Relaxed structures: Pnma Cr3C(010) on P42/n Ag4SiO4(110)

2 cells of Cr3C(010) on 1 of Ag4SiO4(110), with [001] along [001]; the film is strained by +4.6% and +0.8% in the plane and −2.5% along its normal. The learned potential PET-MAD placed the film on the substrate, for up to three pairs of terminations. DFT then relaxed up to 6 Å on each side of the interface, with the rest of the substrate held and the rest of the film rigid, and the same atoms of each slab alone.

The interface (40 Ag, 16 C, 48 Cr, 40 O and 10 Si atoms), relaxed in r2SCAN+rVV10:
154
Lattice="4.6761 0 0 0 10.4597 0 0 0 50.4" pbc="T T F"
Ag 0.223 3.985 6.619
Ag 2.113 9.217 6.631
O 0.814 0.499 7.062
O 1.519 5.728 7.063
Ag 2.043 2.108 7.459
Ag 0.295 7.337 7.467
O 3.142 3.825 7.872
O 3.869 9.053 7.881
Si 2.308 5.139 8.367
Si 0.028 10.371 8.368
O 3.748 1.11 8.933
O 3.263 6.339 8.934
Ag 0.154 2.885 9.58
O 1.359 4.657 9.624
Ag 2.18 8.113 9.587
O 0.978 9.89 9.624
Ag 2.569 1.056 10.678
Ag 4.448 6.287 10.677
Ag 2.533 4.095 11.355
Ag 4.481 9.325 11.355
O 1.411 0.54 12.389
O 0.927 5.77 12.389
Ag 0.195 2.27 12.491
Ag 2.143 7.5 12.491
O 3.75 3.993 13.086
O 3.265 9.223 13.086
Si 2.338 0 13.625
Si 0 5.23 13.625
O 3.265 1.236 14.165
O 3.75 6.466 14.165
Ag 2.143 2.96 14.76
Ag 0.195 8.19 14.76
O 0.927 4.69 14.862
O 1.411 9.92 14.862
Ag 4.481 1.135 15.895
Ag 2.533 6.364 15.895
Ag 4.481 4.095 16.585
Ag 2.533 9.325 16.585
O 0.927 0.54 17.619
O 1.411 5.77 17.619
Ag 2.143 2.27 17.72
Ag 0.195 7.5 17.72
O 3.265 3.993 18.315
O 3.75 9.223 18.315
Si 0 0 18.855
Si 2.338 5.23 18.855
O 3.75 1.236 19.395
O 3.265 6.466 19.395
Ag 0.195 2.96 19.99
Ag 2.143 8.19 19.99
O 1.411 4.69 20.092
O 0.927 9.92 20.092
Ag 2.533 1.135 21.125
Ag 4.481 6.364 21.125
Ag 2.533 4.095 21.815
Ag 4.481 9.325 21.815
O 1.411 0.54 22.849
O 0.927 5.77 22.849
Ag 0.195 2.27 22.95
Ag 2.143 7.5 22.95
O 3.75 3.993 23.545
O 3.265 9.223 23.545
Si 2.338 0 24.085
Si 0 5.23 24.085
O 3.265 1.236 24.625
O 3.75 6.466 24.625
Ag 2.143 2.96 25.22
Ag 0.195 8.19 25.22
O 0.927 4.69 25.321
O 1.411 9.92 25.321
Ag 4.443 1.002 26.412
Ag 2.677 6.252 26.466
Ag 4.534 4.018 27.029
Ag 2.435 9.104 27.031
Ag 1.888 2.112 27.824
O 0.814 0.077 28.173
O 1.795 5.819 28.383
Ag 0.305 7.265 28.46
O 3.323 3.73 28.712
O 3.585 8.785 28.843
O 3.212 0.956 29.223
Si 4.291 10.24 29.195
Si 2.489 4.868 29.502
O 1.35 4.15 30.451
O 3.495 5.689 30.523
Ag 4.084 2.65 30.596
O 0.061 10.074 30.825
Ag 2.564 8.908 30.898
Ag 1.815 1.328 31.046
Ag 1.068 6.749 31.179
Cr 1.063 3.708 32.256
Cr 3.599 5.879 32.363
Cr 4.117 0.721 32.474
Cr 0.422 9.029 32.451
Cr 2.888 2.803 33.202
Cr 2.737 7.831 33.249
Cr 1.973 0.004 33.303
Cr 1.741 5.404 33.387
Cr 0.312 7.132 34.242
Cr 0.469 1.864 34.287
Cr 4.225 4.446 34.275
C 3.3 1.081 34.435
C 1.411 3.632 34.431
Cr 4.274 9.728 34.418
C 3.264 6.222 34.509
C 1.383 8.822 34.452
Cr 1.938 0.035 35.585
Cr 2.777 2.634 35.61
Cr 2.736 7.853 35.622
Cr 1.901 5.216 35.67
Cr 4.293 0.834 36.369
Cr 0.422 3.419 36.37
Cr 4.281 6.054 36.374
Cr 0.431 8.63 36.388
Cr 1.949 1.551 37.615
C 3.811 2.415 37.615
Cr 2.746 4.165 37.612
C 0.885 5.03 37.614
Cr 1.949 6.781 37.615
C 3.811 7.645 37.615
Cr 2.746 9.395 37.612
C 0.885 10.26 37.614
Cr 4.266 0.808 38.853
Cr 0.43 3.424 38.853
Cr 4.266 6.038 38.853
Cr 0.43 8.654 38.853
Cr 1.929 0.063 39.575
Cr 2.769 2.682 39.573
Cr 1.929 5.293 39.575
Cr 2.769 7.912 39.573
C 3.268 1.05 40.8
C 1.429 3.664 40.798
C 3.268 6.279 40.8
C 1.429 8.894 40.798
Cr 0.405 1.91 40.864
Cr 4.288 4.523 40.861
Cr 0.405 7.14 40.864
Cr 4.288 9.753 40.861
Cr 1.942 0.045 41.988
Cr 2.751 2.663 41.987
Cr 1.942 5.275 41.988
Cr 2.751 7.893 41.987
Cr 4.242 0.8 42.909
Cr 0.444 3.415 42.911
Cr 4.242 6.03 42.909
Cr 0.444 8.645 42.911
Cr 1.894 1.648 43.823
C 3.682 2.473 43.829
Cr 2.79 4.26 43.828
C 1.003 5.089 43.827
Cr 1.894 6.878 43.823
C 3.682 7.702 43.829
Cr 2.79 9.49 43.828
C 1.003 10.319 43.827

The strained slab of Pnma Cr3C(010) alone (16 C and 48 Cr atoms), relaxed in r2SCAN+rVV10:
64
Lattice="4.6761 0 0 0 10.4597 0 0 0 25.6" pbc="T T F"
Cr 4.013 0.839 7.149
Cr 0.754 3.465 7.149
Cr 4.023 6.079 7.148
Cr 0.755 8.692 7.149
Cr 1.933 0.117 7.827
Cr 2.838 2.727 7.826
Cr 1.942 5.342 7.822
Cr 2.836 7.96 7.824
Cr 0.447 1.913 8.881
Cr 4.33 4.529 8.887
Cr 0.447 7.144 8.893
Cr 4.327 9.758 8.889
C 3.277 1.068 9.088
C 1.499 3.683 9.085
C 3.277 6.3 9.085
C 1.499 8.914 9.087
Cr 1.941 0.064 10.219
Cr 2.831 2.679 10.217
Cr 1.946 5.294 10.214
Cr 2.83 7.907 10.217
Cr 4.323 0.858 10.968
Cr 0.454 3.472 10.967
Cr 4.324 6.088 10.967
Cr 0.453 8.701 10.968
Cr 1.99 1.597 12.213
C 3.852 2.461 12.213
Cr 2.787 4.212 12.211
C 0.927 5.077 12.212
Cr 1.99 6.827 12.213
C 3.852 7.691 12.213
Cr 2.787 9.441 12.211
C 0.927 10.306 12.212
Cr 4.307 0.855 13.452
Cr 0.471 3.471 13.451
Cr 4.307 6.085 13.452
Cr 0.471 8.701 13.451
Cr 1.97 0.11 14.173
Cr 2.811 2.728 14.171
Cr 1.97 5.339 14.173
Cr 2.811 7.958 14.171
C 3.309 1.096 15.399
C 1.471 3.71 15.397
C 3.309 6.326 15.399
C 1.471 8.94 15.397
Cr 0.447 1.956 15.462
Cr 4.33 4.569 15.459
Cr 0.447 7.186 15.462
Cr 4.33 9.799 15.459
Cr 1.984 0.092 16.587
Cr 2.793 2.709 16.585
Cr 1.984 5.322 16.587
Cr 2.793 7.939 16.585
Cr 4.283 0.846 17.507
Cr 0.486 3.462 17.51
Cr 4.283 6.076 17.507
Cr 0.486 8.692 17.51
Cr 1.935 1.694 18.422
C 3.723 2.519 18.427
Cr 2.831 4.307 18.427
C 1.045 5.135 18.426
Cr 1.935 6.924 18.422
C 3.723 7.749 18.427
Cr 2.831 9.537 18.427
C 1.045 10.365 18.426

The interface (40 Ag, 16 C, 48 Cr, 40 O and 10 Si atoms), relaxed in r2SCAN+rVV10:
154
Lattice="4.6761 0 0 0 10.4597 0 0 0 51.2" pbc="T T F"
Ag 0.223 3.985 6.82
Ag 2.113 9.217 6.832
O 0.814 0.499 7.263
O 1.519 5.728 7.264
Ag 2.043 2.108 7.66
Ag 0.295 7.337 7.668
O 3.142 3.825 8.073
O 3.869 9.053 8.082
Si 2.308 5.139 8.568
Si 0.028 10.371 8.569
O 3.748 1.11 9.134
O 3.263 6.339 9.135
Ag 0.154 2.885 9.782
O 1.359 4.657 9.825
Ag 2.18 8.113 9.788
O 0.978 9.89 9.825
Ag 2.569 1.056 10.879
Ag 4.448 6.287 10.878
Ag 2.533 4.095 11.556
Ag 4.481 9.325 11.556
O 1.411 0.54 12.59
O 0.927 5.77 12.59
Ag 0.195 2.27 12.692
Ag 2.143 7.5 12.692
O 3.75 3.993 13.287
O 3.265 9.223 13.287
Si 2.338 0 13.826
Si 0 5.23 13.826
O 3.265 1.236 14.366
O 3.75 6.466 14.366
Ag 2.143 2.96 14.961
Ag 0.195 8.19 14.961
O 0.927 4.69 15.063
O 1.411 9.92 15.063
Ag 4.481 1.135 16.096
Ag 2.533 6.364 16.096
Ag 4.481 4.095 16.786
Ag 2.533 9.325 16.786
O 0.927 0.54 17.82
O 1.411 5.77 17.82
Ag 2.143 2.27 17.921
Ag 0.195 7.5 17.921
O 3.265 3.993 18.516
O 3.75 9.223 18.516
Si 0 0 19.056
Si 2.338 5.23 19.056
O 3.75 1.236 19.596
O 3.265 6.466 19.596
Ag 0.195 2.96 20.191
Ag 2.143 8.19 20.191
O 1.411 4.69 20.293
O 0.927 9.92 20.293
Ag 2.533 1.135 21.326
Ag 4.481 6.364 21.326
Ag 2.533 4.095 22.016
Ag 4.481 9.325 22.016
O 1.411 0.54 23.049
O 0.927 5.77 23.049
Ag 0.195 2.27 23.151
Ag 2.143 7.5 23.151
O 3.75 3.993 23.746
O 3.265 9.223 23.746
Si 2.338 0 24.286
Si 0 5.23 24.286
O 3.265 1.236 24.826
O 3.75 6.466 24.826
Ag 2.143 2.96 25.421
Ag 0.195 8.19 25.421
O 0.927 4.69 25.522
O 1.411 9.92 25.522
Ag 4.653 1.248 26.454
Ag 2.471 6.376 26.526
Ag 2.697 9.349 27.225
Ag 4.474 4.106 27.353
O 1.309 0.668 28.113
O 1.271 5.778 28.242
Ag 2.249 2.565 28.294
Ag 0.341 7.704 28.291
O 4.068 9.513 28.946
O 3.229 4.243 29.209
Si 0.26 0.393 29.315
Si 2.285 5.526 29.5
O 3.997 1.659 29.61
O 3.183 6.853 29.675
Ag 2.281 8.671 30.469
O 1.038 0.096 30.773
O 1.416 5.216 30.884
Ag 4.082 3.287 31.252
Ag 4.553 7.33 31.356
Ag 3.369 0.586 31.542
Cr 1.175 4.952 32.646
Cr 1.115 10.087 32.636
Cr 1.869 2.491 32.913
Cr 1.963 7.69 32.963
Cr 3.461 4.269 33.71
Cr 3.423 9.474 33.743
C 2.365 0.749 33.911
Cr 4.218 1.699 33.851
C 2.441 5.964 33.921
Cr 4.267 6.886 33.928
C 0.548 3.448 33.991
C 0.547 8.653 33.994
Cr 1.937 2.428 35.103
Cr 1.947 7.647 35.139
Cr 1.044 10.27 35.135
Cr 1.069 5.043 35.154
Cr 3.367 0.556 35.838
Cr 4.221 3.197 35.848
Cr 3.377 5.792 35.869
Cr 4.231 8.425 35.863
Cr 1.04 1.359 37.09
C 2.926 2.164 37.09
Cr 1.876 3.959 37.106
C 4.673 4.779 37.103
Cr 1.033 6.583 37.103
C 2.922 7.398 37.106
Cr 1.878 9.199 37.101
C 4.673 10.021 37.099
Cr 3.379 0.551 38.344
Cr 4.22 3.167 38.344
Cr 3.379 5.781 38.344
Cr 4.22 8.397 38.344
Cr 1.883 2.424 39.064
Cr 1.043 5.035 39.066
Cr 1.883 7.654 39.064
Cr 1.043 10.265 39.066
C 2.346 0.811 40.317
Cr 4.212 1.659 40.274
C 0.579 3.426 40.316
Cr 3.386 4.273 40.274
C 2.346 6.041 40.317
Cr 4.212 6.889 40.274
C 0.579 8.656 40.316
Cr 3.386 9.503 40.274
Cr 1.902 2.414 41.536
Cr 1.02 5.029 41.537
Cr 1.902 7.643 41.536
Cr 1.02 10.259 41.537
Cr 3.366 0.531 42.302
Cr 4.234 3.144 42.299
Cr 3.366 5.761 42.302
Cr 4.234 8.374 42.299
C 2.818 2.181 43.501
C 0.108 4.79 43.504
C 2.818 7.41 43.501
C 0.108 10.019 43.504
Cr 1.04 1.33 43.554
Cr 1.883 3.943 43.556
Cr 1.04 6.56 43.554
Cr 1.883 9.173 43.556
Cr 3.327 0.453 44.419
Cr 4.289 3.05 44.42
Cr 3.327 5.683 44.419
Cr 4.289 8.279 44.42

The strained slab of Pnma Cr3C(010) alone (16 C and 48 Cr atoms), relaxed in r2SCAN+rVV10:
64
Lattice="4.6761 0 0 0 10.4597 0 0 0 25.6" pbc="T T F"
Cr 1.854 2.37 7.018
Cr 1.123 4.979 7.019
Cr 1.854 7.6 7.018
Cr 1.123 10.209 7.019
Cr 4.23 1.598 7.924
Cr 3.413 4.209 7.924
Cr 4.23 6.828 7.924
Cr 3.413 9.439 7.924
C 2.48 0.731 7.999
C 0.491 3.345 7.999
C 2.48 5.961 7.999
C 0.491 8.575 7.999
Cr 1.913 2.383 9.204
Cr 1.057 4.998 9.202
Cr 1.913 7.613 9.204
Cr 1.057 10.228 9.202
Cr 3.389 0.528 9.948
Cr 4.258 3.143 9.948
Cr 3.389 5.758 9.948
Cr 4.258 8.373 9.948
Cr 1.063 1.298 11.21
C 2.951 2.119 11.188
Cr 1.907 3.913 11.209
C 0.02 4.735 11.189
Cr 1.063 6.528 11.21
C 2.951 7.349 11.188
Cr 1.907 9.143 11.209
C 0.02 9.965 11.189
Cr 3.403 0.507 12.441
Cr 4.243 3.123 12.441
Cr 3.403 5.737 12.441
Cr 4.243 8.352 12.441
Cr 1.907 2.38 13.161
Cr 1.066 4.991 13.163
Cr 1.907 7.61 13.161
Cr 1.066 10.221 13.163
C 2.37 0.767 14.414
Cr 4.235 1.615 14.37
C 0.602 3.382 14.413
Cr 3.409 4.229 14.371
C 2.37 5.997 14.414
Cr 4.235 6.845 14.37
C 0.602 8.611 14.413
Cr 3.409 9.459 14.371
Cr 1.926 2.369 15.632
Cr 1.044 4.985 15.633
Cr 1.926 7.599 15.632
Cr 1.044 10.215 15.633
Cr 3.39 0.487 16.398
Cr 4.258 3.1 16.395
Cr 3.39 5.717 16.398
Cr 4.258 8.33 16.395
C 2.841 2.136 17.597
C 0.131 4.745 17.6
C 2.841 7.366 17.597
C 0.131 9.975 17.6
Cr 1.063 1.286 17.651
Cr 1.906 3.899 17.652
Cr 1.063 6.516 17.651
Cr 1.906 9.129 17.652
Cr 3.35 0.409 18.515
Cr 4.313 3.006 18.517
Cr 3.35 5.639 18.515
Cr 4.313 8.235 18.517

The interface (40 Ag, 16 C, 48 Cr, 40 O and 10 Si atoms), relaxed in r2SCAN+rVV10:
154
Lattice="4.6761 0 0 0 10.4597 0 0 0 51.2" pbc="T T F"
Ag 0.223 3.985 6.876
Ag 2.113 9.217 6.888
O 0.814 0.499 7.319
O 1.519 5.728 7.319
Ag 2.043 2.108 7.716
Ag 0.295 7.337 7.724
O 3.142 3.825 8.129
O 3.869 9.053 8.138
Si 2.308 5.139 8.623
Si 0.028 10.371 8.624
O 3.748 1.11 9.19
O 3.263 6.339 9.191
Ag 0.154 2.885 9.837
Ag 2.18 8.113 9.844
O 1.359 4.657 9.881
O 0.978 9.89 9.881
Ag 2.569 1.056 10.935
Ag 4.448 6.287 10.933
Ag 2.533 4.095 11.612
Ag 4.481 9.325 11.612
O 1.411 0.54 12.646
O 0.927 5.77 12.646
Ag 0.195 2.27 12.747
Ag 2.143 7.5 12.747
O 3.75 3.993 13.342
O 3.265 9.223 13.342
Si 2.338 0 13.882
Si 0 5.23 13.882
O 3.265 1.236 14.422
O 3.75 6.466 14.422
Ag 2.143 2.96 15.017
Ag 0.195 8.19 15.017
O 0.927 4.69 15.119
O 1.411 9.92 15.119
Ag 4.481 1.135 16.152
Ag 2.533 6.364 16.152
Ag 4.481 4.095 16.842
Ag 2.533 9.325 16.842
O 0.927 0.54 17.875
O 1.411 5.77 17.875
Ag 2.143 2.27 17.977
Ag 0.195 7.5 17.977
O 3.265 3.993 18.572
O 3.75 9.223 18.572
Si 0 0 19.112
Si 2.338 5.23 19.112
O 3.75 1.236 19.652
O 3.265 6.466 19.652
Ag 0.195 2.96 20.247
Ag 2.143 8.19 20.247
O 1.411 4.69 20.348
O 0.927 9.92 20.348
Ag 2.533 1.135 21.382
Ag 4.481 6.364 21.382
Ag 2.533 4.095 22.072
Ag 4.481 9.325 22.072
O 1.411 0.54 23.105
O 0.927 5.77 23.105
Ag 0.195 2.27 23.207
Ag 2.143 7.5 23.207
O 3.75 3.993 23.802
O 3.265 9.223 23.802
Si 2.338 0 24.342
Si 0 5.23 24.342
O 3.265 1.236 24.881
O 3.75 6.466 24.881
Ag 2.143 2.96 25.476
Ag 0.195 8.19 25.476
O 0.927 4.69 25.578
O 1.411 9.92 25.578
Ag 4.577 1.192 26.55
Ag 2.34 6.476 26.557
Ag 4.359 4.096 27.276
Ag 2.594 9.381 27.394
O 1.134 0.677 28.256
O 1.018 5.786 28.304
Ag 0.227 7.812 28.305
Ag 2.082 2.591 28.35
O 3.116 4.359 29.051
O 3.911 9.549 29.193
Si 2.184 5.649 29.427
Si 0.126 0.411 29.512
O 2.947 7.071 29.464
O 3.859 1.691 29.745
Ag 4.615 3.585 30.699
O 1.018 0.071 30.87
O 1.692 5.36 30.979
Ag 4.274 6.509 31.069
Ag 2.98 8.935 31.185
Ag 2.4 2.028 31.396
Cr 1.082 5.019 32.735
Cr 0.97 10.286 32.701
C 1.968 8.602 33.113
C 4.083 0.863 33.178
Cr 0.253 2.646 33.173
C 2.087 3.402 33.16
C 4.093 6.014 33.219
Cr 0.162 7.906 33.271
Cr 3.396 9.665 33.951
Cr 2.616 1.744 34.094
Cr 3.44 4.414 34.108
Cr 2.599 6.997 34.113
Cr 0.395 0.942 34.967
Cr 1.147 3.62 35.004
Cr 0.424 6.171 34.967
Cr 1.161 8.89 35.021
Cr 2.738 0.182 36.126
Cr 3.531 2.783 36.12
Cr 3.541 8.047 36.056
C 1.685 1.977 36.159
C 4.539 4.606 36.193
Cr 2.709 5.416 36.152
C 1.699 7.235 36.171
C 4.569 9.846 36.237
Cr 0.38 0.985 37.428
Cr 1.194 3.584 37.427
Cr 0.377 6.213 37.419
Cr 1.211 8.812 37.436
Cr 2.715 1.784 38.14
Cr 3.555 4.395 38.138
Cr 2.715 7.013 38.14
Cr 3.555 9.624 38.138
C 4.01 0.774 39.374
Cr 0.396 2.525 39.377
C 2.254 3.391 39.375
Cr 1.194 5.139 39.377
C 4.01 6.004 39.374
Cr 0.396 7.755 39.377
C 2.254 8.621 39.375
Cr 1.194 10.369 39.377
Cr 2.676 1.751 40.568
Cr 3.58 4.387 40.571
Cr 2.676 6.981 40.568
Cr 3.58 9.617 40.571
Cr 0.335 1.023 41.347
Cr 0.335 6.253 41.347
Cr 1.27 3.635 41.356
Cr 1.27 8.865 41.356
C 1.68 2.007 42.517
C 4.633 4.643 42.51
C 1.68 7.237 42.517
C 4.633 9.873 42.51
Cr 3.566 2.861 42.578
Cr 3.566 8.091 42.578
Cr 2.714 0.225 42.656
Cr 2.714 5.454 42.656
Cr 0.399 0.99 43.761
Cr 1.168 3.556 43.764
Cr 0.399 6.22 43.761
Cr 1.168 8.785 43.764
Cr 2.923 1.935 44.312
Cr 3.586 4.461 44.347
Cr 2.923 7.165 44.312
Cr 3.586 9.691 44.347

The strained slab of Pnma Cr3C(010) alone (16 C and 48 Cr atoms), relaxed in r2SCAN+rVV10:
64
Lattice="4.6761 0 0 0 10.4597 0 0 0 25.6" pbc="T T F"
C 4.127 0.782 7.179
Cr 0.357 2.558 7.173
C 2.138 3.397 7.18
Cr 1.23 5.172 7.173
C 4.127 6.012 7.179
Cr 0.357 7.788 7.173
C 2.138 8.626 7.18
Cr 1.23 10.402 7.173
Cr 2.727 1.772 8.126
Cr 3.539 4.386 8.126
Cr 2.727 7.001 8.126
Cr 3.539 9.615 8.126
Cr 0.416 0.972 9.019
Cr 1.174 3.588 9.019
Cr 0.416 6.202 9.019
Cr 1.174 8.818 9.019
Cr 2.719 0.173 10.166
C 1.701 1.974 10.234
Cr 3.548 2.786 10.165
C 4.563 4.59 10.233
Cr 2.719 5.403 10.166
C 1.701 7.204 10.234
Cr 3.548 8.015 10.165
C 4.563 9.82 10.233
Cr 0.377 0.963 11.477
Cr 1.208 3.575 11.473
Cr 0.377 6.193 11.477
Cr 1.208 8.805 11.473
Cr 2.71 1.776 12.185
Cr 3.551 4.387 12.184
Cr 2.71 7.006 12.185
Cr 3.551 9.617 12.184
C 4.006 0.767 13.42
Cr 0.392 2.517 13.422
C 2.25 3.384 13.42
Cr 1.189 5.132 13.422
C 4.006 5.997 13.42
Cr 0.392 7.747 13.422
C 2.25 8.614 13.42
Cr 1.189 10.362 13.422
Cr 2.672 1.744 14.614
Cr 3.575 4.379 14.617
Cr 2.672 6.973 14.614
Cr 3.575 9.609 14.617
Cr 0.331 1.015 15.392
Cr 1.265 3.627 15.402
Cr 0.331 6.245 15.392
Cr 1.265 8.857 15.402
C 1.675 1.999 16.563
Cr 3.562 2.853 16.623
C 4.628 4.636 16.555
C 1.675 7.229 16.563
Cr 3.562 8.083 16.623
C 4.628 9.865 16.555
Cr 2.71 0.217 16.701
Cr 2.71 5.447 16.701
Cr 0.394 0.982 17.807
Cr 1.164 3.548 17.809
Cr 0.394 6.212 17.807
Cr 1.164 8.778 17.809
Cr 2.918 1.927 18.357
Cr 3.582 4.454 18.392
Cr 2.918 7.157 18.357
Cr 3.582 9.684 18.392
